Relaxed structures: Cmc21 Sr2Nb2O7(010) on Pnnm InS(010)

3 cells of Sr2Nb2O7(010) on 4 of InS(010), with [100] along [001]; the film is strained by +4.7% and −0.2% in the plane and −1.2% along its normal. The learned potential PET-MAD placed the film on the substrate, for up to three pairs of terminations. DFT then relaxed up to 6 Å on each side of the interface, with the rest of the substrate held and the rest of the film rigid, and the same atoms of each slab alone.

The interface (40 In, 24 Nb, 84 O, 40 S and 24 Sr atoms), relaxed in r2SCAN+rVV10:
212
Lattice="3.9544 0 0 0 17.9507 0 0 0 64.8" pbc="T T F"
S 1.962 1.839 6.532
S 1.962 6.327 6.532
S 1.962 10.815 6.532
S 1.962 15.303 6.532
In 3.935 0.785 7.516
In 3.935 5.273 7.516
In 3.935 9.761 7.516
In 3.935 14.248 7.516
In 0.001 3.924 9.943
In 0.001 8.412 9.943
In 0.001 12.9 9.943
In 0.001 17.387 9.943
S 1.977 2.329 10.279
S 1.977 6.816 10.279
S 1.977 11.304 10.279
S 1.977 15.792 10.279
S 0 0.085 12.376
S 0 4.572 12.376
S 0 9.06 12.376
S 0 13.548 12.376
In 1.977 1.684 12.736
In 1.977 6.171 12.736
In 1.977 10.659 12.736
In 1.977 15.147 12.736
In 1.977 2.804 15.286
In 1.977 7.292 15.286
In 1.977 11.779 15.286
In 1.977 16.267 15.286
S 0 4.403 15.647
S 0 8.891 15.647
S 0 13.378 15.647
S 0 17.866 15.647
S 1.977 2.159 17.726
S 1.977 6.647 17.726
S 1.977 11.135 17.726
S 1.977 15.622 17.726
In 0 0.56 18.086
In 0 5.048 18.086
In 0 9.535 18.086
In 0 14.023 18.086
In 0 3.928 20.636
In 0 8.415 20.636
In 0 12.903 20.636
In 0 17.391 20.636
S 1.977 2.328 20.997
S 1.977 6.816 20.997
S 1.977 11.304 20.997
S 1.977 15.791 20.997
S 0 0.085 23.075
S 0 4.572 23.075
S 0 9.06 23.075
S 0 13.548 23.075
In 1.977 1.684 23.436
In 1.977 6.171 23.436
In 1.977 10.659 23.436
In 1.977 15.147 23.436
In 1.977 2.804 25.986
In 1.977 7.292 25.986
In 1.977 11.779 25.986
In 1.977 16.267 25.986
S 0 4.403 26.347
S 0 8.891 26.347
S 0 13.378 26.347
S 0 17.866 26.347
S 1.979 2.099 28.426
S 1.978 6.692 28.42
S 1.978 11.172 28.395
S 1.979 15.583 28.45
In 0.001 5.138 28.706
In 0.002 0.465 28.844
In 0.001 9.582 28.759
In 0.001 13.966 28.888
In 0.007 3.573 30.905
In 0.01 8.159 31.11
In 0.003 12.438 31.411
In 0.006 17.462 31.547
S 1.98 10.886 31.599
S 1.987 6.937 31.892
S 1.984 15.983 31.881
S 1.984 2.666 32.06
O 0.006 0.279 33.73
O 0.004 12.377 33.694
O 0.007 6.179 33.977
O 0.008 9.116 34.206
O 0.007 3.175 34.399
Sr 1.985 4.826 34.37
O 0.009 15.156 34.439
Sr 1.986 10.728 34.484
Sr 1.985 16.732 34.66
Nb 0.007 1.568 35.136
Nb 0.009 7.561 35.146
Nb 0.011 13.544 35.17
O 1.984 1.232 35.518
O 1.983 13.214 35.535
O 1.985 7.319 35.561
O 0.006 11.296 36.428
O 0.007 5.335 36.523
O 0.007 17.261 36.478
O 0.007 2.357 37.062
O 0.007 8.399 37.084
O 0.006 14.334 37.103
Nb 0.007 4.199 37.927
Nb 0.006 10.199 37.899
Nb 0.007 16.162 37.939
Sr 1.984 1.295 38.157
O 1.984 3.957 38.199
Sr 1.984 7.261 38.15
O 1.984 10.004 38.174
Sr 1.984 13.227 38.171
O 1.984 15.946 38.185
O 0.009 5.622 39.244
O 0.009 11.606 39.244
O 0.009 17.589 39.244
O 0.006 2.637 39.77
O 0.006 8.62 39.77
O 0.006 14.604 39.77
O 1.983 0.999 40.813
Sr 1.983 4.278 40.834
O 1.983 6.982 40.813
Sr 1.983 10.261 40.834
O 1.983 12.966 40.813
Sr 1.983 16.245 40.834
Nb 0.004 1.234 41.099
Nb 0.004 7.217 41.099
Nb 0.004 13.201 41.099
O 0.005 5.364 41.938
O 0.005 11.348 41.938
O 0.005 17.331 41.938
O 0.005 2.323 42.545
O 0.005 8.306 42.545
O 0.005 14.29 42.545
O 1.983 4.176 43.465
O 1.983 10.159 43.465
O 1.983 16.143 43.465
Nb 0.006 4.458 43.798
Nb 0.006 10.442 43.798
Nb 0.006 16.425 43.798
O 0.007 5.981 44.777
O 0.007 11.965 44.777
O 0.007 17.948 44.777
Sr 1.985 1.717 44.903
Sr 1.985 7.7 44.903
Sr 1.985 13.684 44.903
O 0.007 3.218 45.198
O 0.007 9.201 45.198
O 0.007 15.185 45.198
O 1.985 0.224 46.978
O 1.985 6.207 46.978
O 1.985 12.191 46.978
Sr 0.008 4.704 47.272
Sr 0.008 10.688 47.272
Sr 0.008 16.671 47.272
O 1.983 2.985 47.397
O 1.983 8.969 47.397
O 1.983 14.952 47.397
Nb 1.982 1.463 48.378
Nb 1.982 7.446 48.378
Nb 1.982 13.43 48.378
O 0.006 1.187 48.711
O 0.006 7.17 48.711
O 0.006 13.154 48.711
O 1.981 5.325 49.636
O 1.981 11.308 49.636
O 1.981 17.292 49.636
O 1.984 2.376 50.238
O 1.984 8.36 50.238
O 1.984 14.343 50.238
Nb 1.983 4.228 51.077
Nb 1.983 10.212 51.077
Nb 1.983 16.195 51.077
Sr 0.006 1.285 51.339
Sr 0.006 7.268 51.339
Sr 0.006 13.252 51.339
O 0.007 3.995 51.36
O 0.007 9.979 51.36
O 0.007 15.962 51.36
O 1.986 5.622 52.413
O 1.986 11.606 52.413
O 1.986 17.589 52.413
O 1.983 2.637 52.938
O 1.983 8.62 52.938
O 1.983 14.604 52.938
O 0.007 0.989 53.98
Sr 0.008 4.276 54.037
O 0.007 6.973 53.98
Sr 0.008 10.259 54.037
O 0.007 12.957 53.98
Sr 0.008 16.243 54.037
Nb 1.99 1.208 54.254
Nb 1.99 7.192 54.254
Nb 1.99 13.176 54.254
O 1.983 5.378 55.113
O 1.983 11.362 55.113
O 1.983 17.346 55.113
O 1.985 2.299 55.706
O 1.985 8.283 55.706
O 1.985 14.266 55.706
O 0.008 4.322 56.67
O 0.008 10.305 56.67
O 0.008 16.289 56.67
Nb 1.989 4.628 57.075
Nb 1.989 10.612 57.075
Nb 1.989 16.596 57.075
Sr 0.009 1.881 57.634
Sr 0.009 7.864 57.634
Sr 0.009 13.848 57.634
O 1.989 0.227 57.939
O 1.989 6.21 57.939
O 1.989 12.194 57.939
O 1.985 3.27 58.305
O 1.985 9.253 58.305
O 1.985 15.237 58.305

The strained slab of Cmc21 Sr2Nb2O7(010) alone (24 Nb, 84 O and 24 Sr atoms), relaxed in r2SCAN+rVV10:
132
Lattice="3.9544 0 0 0 17.9507 0 0 0 38.4" pbc="T T F"
O 0.009 0.273 6.986
O 0.009 6.256 6.986
O 0.009 12.24 6.986
O 0.01 3.2 7.354
O 0.01 9.184 7.354
O 0.009 15.167 7.353
Sr 1.987 4.858 7.642
Sr 1.987 10.842 7.642
Sr 1.986 16.826 7.641
Nb 0.011 1.622 8.224
Nb 0.011 7.606 8.224
Nb 0.01 13.59 8.224
O 1.986 1.321 8.628
O 1.986 7.305 8.628
O 1.986 13.289 8.628
O 0.009 5.308 9.594
O 0.008 11.291 9.594
O 0.008 17.275 9.594
O 0.008 2.397 10.176
O 0.009 8.381 10.176
O 0.009 14.364 10.176
Nb 0.009 4.202 11.042
Nb 0.008 10.186 11.042
Nb 0.009 16.17 11.042
Sr 1.986 1.284 11.256
O 1.986 3.984 11.309
Sr 1.985 7.267 11.256
O 1.985 9.967 11.309
Sr 1.986 13.251 11.256
O 1.986 15.951 11.309
O 0.01 5.631 12.354
O 0.01 11.614 12.354
O 0.01 17.598 12.354
O 0.007 2.646 12.88
O 0.007 8.629 12.88
O 0.007 14.613 12.88
O 1.984 1.007 13.923
Sr 1.984 4.287 13.944
O 1.984 6.991 13.923
Sr 1.984 10.27 13.944
O 1.984 12.974 13.923
Sr 1.984 16.254 13.944
Nb 0.005 1.242 14.209
Nb 0.005 7.226 14.209
Nb 0.005 13.209 14.209
O 0.006 5.373 15.048
O 0.006 11.356 15.048
O 0.006 17.34 15.048
O 0.006 2.331 15.654
O 0.006 8.315 15.654
O 0.006 14.298 15.654
O 1.984 4.184 16.575
O 1.984 10.168 16.575
O 1.984 16.151 16.575
Nb 0.007 4.467 16.907
Nb 0.007 10.45 16.907
Nb 0.007 16.434 16.907
O 0.008 0.006 17.886
O 0.008 5.99 17.886
O 0.008 11.973 17.886
Sr 1.986 1.726 18.013
Sr 1.986 7.709 18.013
Sr 1.986 13.693 18.013
O 0.008 3.226 18.308
O 0.008 9.21 18.308
O 0.008 15.193 18.308
O 1.986 0.233 20.087
O 1.986 6.216 20.087
O 1.986 12.2 20.087
Sr 0.009 4.713 20.382
Sr 0.009 10.696 20.382
Sr 0.009 16.68 20.382
O 1.984 2.994 20.507
O 1.984 8.977 20.507
O 1.984 14.961 20.507
Nb 1.983 1.471 21.488
Nb 1.983 7.455 21.488
Nb 1.983 13.438 21.488
O 0.007 1.196 21.821
O 0.007 7.179 21.821
O 0.007 13.163 21.821
O 1.982 5.333 22.746
O 1.982 11.317 22.746
O 1.982 17.3 22.746
O 1.985 2.385 23.348
O 1.985 8.368 23.348
O 1.985 14.352 23.348
Nb 1.984 4.237 24.186
Nb 1.984 10.22 24.186
Nb 1.984 16.204 24.186
Sr 0.007 1.293 24.449
Sr 0.007 7.277 24.449
Sr 0.007 13.26 24.449
O 0.008 4.004 24.469
O 0.008 9.988 24.469
O 0.008 15.971 24.469
O 1.987 5.631 25.522
O 1.987 11.614 25.522
O 1.987 17.598 25.522
O 1.984 2.646 26.048
O 1.984 8.629 26.048
O 1.984 14.613 26.048
O 0.008 0.998 27.09
Sr 0.009 4.284 27.147
O 0.008 6.982 27.09
Sr 0.009 10.268 27.147
O 0.008 12.965 27.09
Sr 0.009 16.251 27.147
Nb 1.99 1.217 27.364
Nb 1.99 7.201 27.364
Nb 1.99 13.184 27.364
O 1.984 5.387 28.223
O 1.984 11.371 28.223
O 1.984 17.354 28.223
O 1.986 2.307 28.816
O 1.986 8.291 28.816
O 1.986 14.275 28.816
O 0.009 4.33 29.779
O 0.009 10.314 29.779
O 0.009 16.297 29.779
Nb 1.99 4.637 30.185
Nb 1.99 10.621 30.185
Nb 1.99 16.604 30.185
Sr 0.01 1.889 30.743
Sr 0.01 7.873 30.743
Sr 0.01 13.857 30.743
O 1.99 0.235 31.048
O 1.99 6.219 31.048
O 1.99 12.202 31.048
O 1.986 3.278 31.414
O 1.986 9.262 31.414
O 1.986 15.245 31.414
